Relaxed crystal structures

Tb2O2Te (I4/mmm), relaxed in r2SCAN+rVV10:
{"group": "I4/mmm", "cell": {"a": 3.923, "c": 12.432}, "sites": [["Tb", "4e", 0, 0, 0.338], ["O", "4d", 0, 0.5, 0.25], ["Te", "2a", 0, 0, 0]]}

PbAu2O2 (C2/c), relaxed in r2SCAN+rVV10:
{"group": "C2/c", "cell": {"a": 8.48, "b": 9.076, "c": 6.038, "beta": 131.11}, "sites": [["Au", "4b", 0, 0.5, 0], ["Au", "4c", 0.25, 0.25, 0], ["Pb", "4e", 0, 0.123, 0.25], ["O", "8f", 0.1945, 0.0613, 0.7705]]}

HgAu2O2 (C2/c), relaxed in r2SCAN+rVV10:
{"group": "C2/c", "cell": {"a": 8.449, "b": 10.098, "c": 6.041, "beta": 137.76}, "sites": [["Au", "4a", 0, 0, 0], ["Au", "4d", 0.25, 0.25, 0.5], ["Hg", "4e", 0, 0.6397, 0.25], ["O", "8f", 0.2171, 0.1558, 0.1675]]}

SrAu2O2 (I41/amd), relaxed in r2SCAN+rVV10:
{"group": "I4_1/amd", "origin": 2, "cell": {"a": 5.745, "c": 10.361}, "sites": [["Sr", "4a", 0, 0.75, 0.125], ["Au", "8d", 0, 0, 0.5], ["O", "8e", 0, 0.25, 0.6403]]}

Tl2HgO2 (P-3m1), relaxed in PBEsol:
{"group": "P-3m1", "cell": {"a": 3.708, "c": 9.422}, "sites": [["Tl", "2d", "1/3", "2/3", 0.3417], ["Hg", "1a", 0, 0, 0], ["O", "2c", 0, 0, 0.2091]]}

Tl2PbO2 (R-3m), relaxed in PBEsol:
{"group": "R-3m", "cell": {"a": 3.598, "c": 27.479}, "sites": [["Tl", "6c", 0, 0, 0.2246], ["Pb", "3a", 0, 0, 0], ["O", "6c", 0, 0, 0.3885]]}

Tl2PtO2 (Ibam), relaxed in r2SCAN+rVV10:
{"group": "Ibam", "cell": {"a": 6.495, "b": 9.725, "c": 6.176}, "sites": [["Pt", "4c", 0, 0, 0], ["O", "8g", 0, 0.1378, 0.25], ["Tl", "8j", 0.1193, 0.3397, 0]]}

Tl2CdO2 (R-3m), relaxed in r2SCAN+rVV10:
{"group": "R-3m", "cell": {"a": 3.423, "c": 27.397}, "sites": [["Cd", "3a", 0, 0, 0], ["O", "6c", 0, 0, 0.3804], ["Tl", "6c", 0, 0, 0.2293]]}

Tl2HgO2 (Pnnm), relaxed in r2SCAN+rVV10:
{"group": "Pnnm", "cell": {"a": 5.096, "b": 11.493, "c": 3.631}, "sites": [["Hg", "2a", 0, 0, 0], ["O", "4g", 0.1955, 0.1513, 0], ["Tl", "4g", 0.0282, 0.3508, 0]]}

Tl2HgO2 (C2/m), relaxed in r2SCAN+rVV10:
{"group": "C2/m", "cell": {"a": 12.664, "b": 3.529, "c": 6.291, "beta": 124.56}, "sites": [["Hg", "2a", 0, 0, 0], ["O", "4i", 0.1692, 0, 0.0493], ["Tl", "4i", 0.1794, 0, 0.6779]]}
